Relaxed structures: Ibam Ba2ZnBi2(110) on R-3m NaYS2(0001)

2 cells of Ba2ZnBi2(110) on 8 of NaYS2(0001), with [001] along [1-100]; the film is strained by −1.9% and −3.4% in the plane and +2.1% along its normal. The learned potential PET-MAD placed the film on the substrate, for up to three pairs of terminations. DFT then relaxed up to 6 Å on each side of the interface, with the rest of the substrate held and the rest of the film rigid, and the same atoms of each slab alone.

The interface (32 Ba, 32 Bi, 24 Na, 48 S, 24 Y and 16 Zn atoms), relaxed in r2SCAN+rVV10:
176
Lattice="-5.9381 -3.4283 0 7.9174 -13.7134 0 0 0 60.48" pbc="T T F"
Na 3.929 -13.73 7.477
Na 1.95 -10.302 7.477
Na -0.03 -6.873 7.477
Na -2.009 -3.445 7.477
S 3.943 -11.437 8.826
S 1.964 -8.008 8.826
S -0.016 -4.58 8.826
S -1.995 -1.152 8.826
S 1.988 -14.849 8.887
S 0.008 -11.421 8.887
S -1.971 -7.993 8.887
S -3.95 -4.564 8.887
Y 5.956 -12.562 10.339
Y 3.977 -9.134 10.339
Y 1.997 -5.706 10.339
Y 0.018 -2.277 10.339
Y 1.957 -12.583 10.405
Y -0.023 -9.155 10.405
Y -2.002 -5.727 10.405
Y -3.981 -2.298 10.405
S 3.979 -13.699 11.88
S 2 -10.271 11.88
S 5.915 -10.297 11.882
S 3.936 -6.869 11.882
S 0.021 -6.843 11.88
S -1.959 -3.414 11.88
S 1.956 -3.441 11.882
S -0.023 -0.012 11.882
Na 1.979 -14.856 13.658
Na 0 -11.428 13.658
Na 3.959 -11.428 13.658
Na -1.979 -7.999 13.658
Na 1.979 -8 13.658
Na -3.959 -4.571 13.658
Na 0 -4.571 13.658
Na -1.979 -1.143 13.658
S 1.979 -12.571 15.42
S 5.938 -12.571 15.42
S 0 -9.142 15.42
S 3.959 -9.142 15.42
S -1.979 -5.714 15.42
S 1.979 -5.714 15.42
S -3.959 -2.286 15.42
S 0 -2.286 15.42
Y 3.959 -13.713 16.935
Y 1.979 -10.285 16.935
Y 5.938 -10.285 16.935
Y 0 -6.857 16.935
Y 3.959 -6.857 16.935
Y -1.979 -3.428 16.935
Y 1.979 -3.428 16.935
Y 0 0 16.935
S 1.979 -14.856 18.45
S 0 -11.428 18.45
S 3.959 -11.428 18.45
S -1.979 -7.999 18.45
S 1.979 -8 18.45
S -3.959 -4.571 18.45
S 0 -4.571 18.45
S -1.979 -1.143 18.45
Na 1.979 -12.571 20.213
Na 5.938 -12.571 20.213
Na 0 -9.142 20.213
Na 3.959 -9.142 20.213
Na -1.979 -5.714 20.213
Na 1.979 -5.714 20.213
Na -3.959 -2.286 20.213
Na 0 -2.286 20.213
S 1.987 -17.127 21.984
S 3.938 -13.715 22
S 1.988 -10.292 22.007
S 5.946 -10.305 22.005
S -0.001 -6.861 21.984
S 3.941 -6.877 21.977
S -1.972 -3.435 21.976
S 1.977 -3.432 21.96
Y 5.956 -14.843 23.488
Y 3.972 -11.453 23.521
Y -0.002 -11.446 23.478
Y -1.998 -8.007 23.478
Y 1.968 -7.992 23.506
Y -3.973 -4.576 23.49
Y 0.008 -4.562 23.476
Y 1.979 -14.879 23.56
S -0.05 -9.158 24.938
S 5.9 -12.589 25.021
S -2.011 -5.738 25.009
S 1.975 -5.701 25.034
S -3.915 -2.295 24.974
S 0.038 -2.305 25.02
S 1.993 -12.595 25.095
S 3.993 -9.119 25.052
Na 1.956 -10.239 26.417
Na -1.946 -3.459 26.397
Na 0.205 -13.863 26.929
Na -0.119 -6.076 26.908
Ba -1.958 -10.106 27.38
Ba 4.56 -14.303 27.603
Ba -4.427 -5.771 28.246
Bi 1.81 -16.455 28.308
Bi 0.984 -8.283 28.513
Bi -1.631 -3.677 29.417
Bi -0.608 -12.368 29.851
Ba 2.571 -11.017 29.94
Zn -4.17 -2.845 30.284
Zn -1.089 -1.061 30.286
Zn -0.404 -9.59 30.465
Zn 2.812 -7.737 30.471
Bi -2.884 -8.433 30.824
Bi 4.229 -13.84 31.136
Ba -0.154 -6.305 31.358
Ba 0.99 -15.093 31.536
Bi -5.186 -4.398 32.427
Bi 1.569 -9.271 32.638
Ba -1.319 -11.108 33.254
Ba -2.309 -2.537 33.254
Ba 3.236 -12.169 34.21
Ba -3.692 -7.026 34.21
Bi 0.253 -13.864 34.937
Bi -0.737 -5.293 34.937
Ba 1.994 -16.843 35.968
Ba 1.004 -8.272 35.968
Bi 4.685 -14.64 36.403
Bi -2.243 -9.497 36.403
Zn 2.133 -13.663 37.057
Zn 5.093 -11.947 37.063
Zn -1.835 -6.804 37.063
Zn 1.144 -5.093 37.057
Bi 2.535 -10.972 37.712
Bi -4.393 -5.83 37.712
Ba -0.708 -12.198 38.15
Ba -1.697 -3.627 38.15
Bi 1.032 -15.174 39.18
Bi 0.042 -6.603 39.18
Ba 3.986 -13.44 39.907
Ba -2.941 -8.298 39.907
Ba 1.614 -9.359 40.863
Ba -5.314 -4.216 40.863
Bi -1.37 -11.054 41.59
Bi -2.359 -2.483 41.59
Ba 0.372 -14.033 42.621
Ba -0.618 -5.462 42.621
Bi 3.062 -11.83 43.056
Bi -3.865 -6.687 43.056
Zn 0.511 -10.853 43.71
Zn 3.47 -9.137 43.716
Zn -3.457 -3.994 43.716
Zn -0.479 -2.282 43.71
Bi 1.902 -16.733 44.365
Bi 0.912 -8.162 44.365
Ba 4.598 -14.53 44.803
Ba -2.33 -9.387 44.803
Bi -0.591 -12.363 45.833
Bi -1.58 -3.793 45.833
Ba 2.364 -10.63 46.56
Ba -4.564 -5.488 46.56
Ba 0.981 -15.119 47.516
Ba -0.009 -6.549 47.516
Bi 3.943 -13.396 48.221
Bi -2.985 -8.254 48.221
Ba -1.232 -11.278 49.305
Ba -2.222 -2.707 49.305
Bi 1.44 -9.053 49.7
Bi -5.488 -3.911 49.7
Zn 2.892 -14.903 50.33
Zn 5.777 -13.237 50.329
Zn -1.151 -8.094 50.329
Zn 1.902 -6.333 50.33
Bi 0.321 -13.977 51.065
Bi -0.668 -5.406 51.065
Ba 3.013 -11.776 51.414
Ba -3.915 -6.634 51.414
Bi 4.73 -14.762 52.489
Bi -2.198 -9.62 52.489
Ba 1.72 -16.398 52.994
Ba 0.73 -7.827 52.994

The strained slab of Ibam Ba2ZnBi2(110) alone (32 Ba, 32 Bi and 16 Zn atoms), relaxed in r2SCAN+rVV10:
80
Lattice="-5.9381 -3.4283 0 7.9174 -13.7134 0 0 0 38.4" pbc="T T F"
Ba 4.862 -14.994 6.628
Ba -2.068 -9.849 6.63
Bi 1.867 -16.663 7.13
Bi 0.877 -8.092 7.131
Ba 2.577 -11.04 8.214
Ba -4.351 -5.897 8.218
Bi -0.662 -12.285 8.569
Bi -1.651 -3.714 8.571
Zn -0.182 -9.598 9.273
Zn 2.71 -7.928 9.273
Zn -4.218 -2.784 9.273
Zn -1.173 -1.025 9.272
Bi 4.152 -13.769 9.879
Bi -2.775 -8.628 9.88
Ba 0.897 -14.988 10.274
Ba -0.092 -6.419 10.274
Bi 1.658 -9.443 11.39
Bi -5.271 -4.299 11.39
Ba -1.318 -11.141 12.075
Ba -2.307 -2.571 12.075
Ba 3.237 -12.202 13.031
Ba -3.69 -7.06 13.031
Bi 0.254 -13.897 13.758
Bi -0.736 -5.326 13.758
Ba 1.995 -16.877 14.789
Ba 1.006 -8.306 14.789
Bi 4.686 -14.673 15.224
Bi -2.242 -9.531 15.224
Zn 2.135 -13.697 15.878
Zn 5.094 -11.98 15.884
Zn -1.834 -6.838 15.884
Zn 1.145 -5.126 15.878
Bi 2.536 -11.006 16.533
Bi -4.392 -5.863 16.533
Ba -0.706 -12.231 16.971
Ba -1.696 -3.66 16.971
Bi 1.033 -15.207 18.001
Bi 0.044 -6.636 18.001
Ba 3.988 -13.474 18.728
Ba -2.94 -8.331 18.728
Ba 1.615 -9.392 19.684
Ba -5.313 -4.25 19.684
Bi -1.368 -11.087 20.411
Bi -2.358 -2.516 20.411
Ba 0.373 -14.066 21.442
Ba -0.617 -5.496 21.442
Bi 3.064 -11.863 21.877
Bi -3.864 -6.721 21.877
Zn 0.512 -10.887 22.531
Zn 3.472 -9.17 22.537
Zn -3.456 -4.028 22.537
Zn -0.477 -2.316 22.531
Bi 1.903 -16.767 23.186
Bi 0.914 -8.196 23.186
Ba 4.599 -14.564 23.624
Ba -2.329 -9.421 23.624
Bi -0.589 -12.397 24.654
Bi -1.579 -3.826 24.654
Ba 2.365 -10.664 25.381
Ba -4.563 -5.521 25.381
Ba 0.982 -15.153 26.337
Ba -0.007 -6.582 26.337
Bi 3.944 -13.43 27.042
Bi -2.983 -8.287 27.042
Ba -1.231 -11.312 28.126
Ba -2.221 -2.741 28.126
Bi 1.441 -9.087 28.521
Bi -5.487 -3.944 28.521
Zn 2.893 -14.937 29.151
Zn 5.778 -13.271 29.15
Zn -1.15 -8.128 29.15
Zn 1.904 -6.366 29.151
Bi 0.323 -14.01 29.886
Bi -0.667 -5.44 29.886
Ba 3.014 -11.81 30.234
Ba -3.914 -6.667 30.234
Bi 4.731 -14.796 31.31
Bi -2.197 -9.653 31.31
Ba 1.721 -16.432 31.815
Ba 0.731 -7.861 31.815
